Relaxed structures: In0.5Al0.3125Ga0.1875As/In0.125Ga0.875As0.125Sb0.875 on InP(001)

Each layer is strained to the substrate's lattice, and an alloy is one quasirandom cell.

A superlattice of the two layers (Al9As27Ga26In13Sb21), relaxed in r2SCAN:
96
Lattice="8.3226 0 0 0 8.3226 0 0 0 36.4727" pbc="T T T"
In 0.02 0.005 0.74
Al 0.045 4.162 0.683
Al 4.125 4.168 0.742
Al 4.148 8.306 0.762
As 6.256 4.232 2.023
As 2.073 4.144 2.142
As 6.143 8.241 2.18
As 2.186 0.01 2.254
Ga 6.216 6.194 3.541
Al 2.11 2.107 3.593
In 6.21 2.12 3.615
Ga 2.106 6.208 3.56
As 8.32 6.232 4.872
As 0.115 2.078 5.001
As 4.163 6.126 4.971
As 4.039 2.19 5.109
In 0.04 4.198 6.526
Al 4.129 4.199 6.518
In 0.041 8.275 6.52
In 4.128 8.278 6.514
As 6.134 4.167 7.924
As 6.245 0.003 8.041
As 2.197 4.271 8.044
As 2.086 8.214 8.159
In 2.116 2.117 9.574
In 6.201 2.122 9.567
Ga 2.118 6.204 9.57
In 6.208 6.209 9.565
As 0.105 6.122 10.986
As 8.317 2.202 11.105
As 4.056 6.241 11.099
As 4.161 2.075 11.223
Al 0.031 4.202 12.52
Al 4.134 4.196 12.501
In 0.038 8.286 12.484
Al 4.12 8.281 12.522
As 6.225 4.28 13.831
As 2.102 4.162 13.922
As 6.148 8.205 13.903
As 2.17 8.321 14.031
Al 2.113 2.114 15.344
In 6.195 2.094 15.322
Ga 2.103 6.207 15.348
Ga 6.202 6.228 15.356
As 0.093 2.161 16.723
As 0.002 6.171 16.675
As 4.138 6.24 16.801
As 4.053 2.074 16.858
Ga 0.011 4.174 18.121
Ga 4.14 4.168 18.181
In 0.087 8.316 18.205
Ga 4.067 8.308 18.243
Sb 2.059 4.169 19.744
Sb 6.255 4.154 19.728
As 2.156 0.001 19.807
Sb 6.165 0.005 19.815
Ga 2.091 6.326 21.232
Ga 2.082 2.004 21.262
Ga 6.236 6.219 21.337
Ga 6.247 2.101 21.361
Sb 0.027 2.064 22.928
Sb 4.139 2.079 22.892
Sb 4.124 6.245 22.861
Sb 0.04 6.258 22.852
Ga 4.118 4.176 24.437
Ga 0.045 4.204 24.478
Ga 0.022 8.278 24.5
Ga 4.137 8.307 24.457
Sb 6.211 4.268 25.987
Sb 6.22 8.215 26.01
Sb 2.116 4.188 26.094
Sb 2.1 8.303 26.103
Ga 2.105 2.092 27.642
In 6.226 2.08 27.649
Ga 2.186 6.238 27.732
Ga 6.122 6.245 27.731
Sb 8.322 6.193 29.189
Sb 0.099 2.145 29.281
Sb 4.07 2.051 29.345
As 4.142 6.27 29.262
Ga 4.148 4.275 30.728
Ga 0.014 4.197 30.857
Ga 4.073 8.212 30.862
In 0.105 8.3 30.968
Sb 2.128 4.197 32.381
Sb 6.199 4.185 32.366
As 2.211 8.289 32.499
Sb 6.133 8.296 32.493
Ga 2.155 2.017 33.897
Ga 2.133 6.306 33.937
Ga 6.176 2.115 33.984
Ga 6.205 6.203 34.035
Sb 0.024 2.144 35.447
Sb 0.041 6.183 35.486
Sb 4.141 2.075 35.622
Sb 4.131 6.239 35.614
